Relaxed crystal structures

Sc2Si2O7 (C2/m), relaxed in r2SCAN0:
{"group": "C2/m", "cell": {"a": 6.476, "b": 8.467, "c": 4.665, "beta": 102.73}, "sites": [["Sc", "4g", 0, 0.3098, 0], ["Si", "4i", 0.2242, 0, 0.4081], ["O", "2c", 0, 0, 0.5], ["O", "4i", 0.3937, 0, 0.7201], ["O", "8j", 0.2359, 0.1572, 0.2134]]}

ThSiO4 (I41/amd), relaxed in r2SCAN0:
{"group": "I4_1/amd", "origin": 2, "cell": {"a": 7.12, "c": 6.299}, "sites": [["Th", "4a", 0, 0.75, 0.125], ["Si", "4b", 0, 0.25, 0.375], ["O", "16h", 0, 0.0742, 0.2099]]}

Si2O3(SO4) (C2), relaxed in r2SCAN0:
{"group": "C2", "cell": {"a": 9.028, "b": 5.174, "c": 6.472, "beta": 106.16}, "sites": [["Si", "4c", 0.8494, 0, 0.0777], ["S", "2b", 0, 0.1902, 0.5], ["O", "2a", 0, 0.9583, 0], ["O", "4c", 0.768, 0.2683, -0.0021], ["O", "4c", 0.8978, -0.0036, 0.3427], ["O", "4c", 0.0906, 0.3276, 0.391]]}

Si2O3(CO3) (C2), relaxed in r2SCAN0:
{"group": "C2", "cell": {"a": 8.746, "b": 5.027, "c": 6.754, "beta": 111.83}, "sites": [["Si", "4c", 0.857, 0.966, 0.0788], ["C", "2b", 0, 0.0299, 0.5], ["O", "2a", 0, 1.0588, 0], ["O", "4c", 0.727, 0.2007, 0.0439], ["O", "4c", 0.9352, 0.8777, 0.3295], ["O", "2b", 0, 0.2671, 0.5]]}

Si2O3(SO4) (C2), relaxed in r2SCAN0:
{"group": "C2", "cell": {"a": 9.173, "b": 4.914, "c": 5.895, "beta": 103.85}, "sites": [["Si", "4c", 0.8474, 0.966, 0.0823], ["S", "2b", 0, 0.2636, 0.5], ["O", "2a", 0, -0.0498, 0], ["O", "4c", 0.7315, 0.1764, -0.0694], ["O", "4c", 0.8848, 1.062, 0.3587], ["O", "4c", 0.0689, 0.4082, 0.3472]]}

Si2O3(SO4) (Cm), relaxed in r2SCAN0:
{"group": "Cm", "cell": {"a": 5.237, "b": 9.111, "c": 6.777, "beta": 116.82}, "sites": [["Si", "4b", 0, 0.1606, 0], ["S", "2a", 0.0857, 0, 0.3806], ["O", "2a", 0.9351, 0, 0.8928], ["O", "4b", 0.2148, 0.2489, 0.9384], ["O", "4b", 0.1626, 0.1319, 0.2721], ["O", "2a", 0.2735, 0, 0.607], ["O", "2a", 0.7849, 0, 0.3039]]}

Si2O3(SO4) (C2), relaxed in r2SCAN0:
{"group": "C2", "cell": {"a": 8.947, "b": 5.086, "c": 7.337, "beta": 121.48}, "sites": [["Si", "4c", 0.8673, 0, 0.0743], ["S", "2b", 0, 0.229, 0.5], ["O", "2a", 0, 0.9243, 0], ["O", "4c", 0.7696, 0.2709, 0.9725], ["O", "4c", 0.9903, 0.0331, 0.3352], ["O", "4c", 0.8407, 0.3691, 0.4096]]}
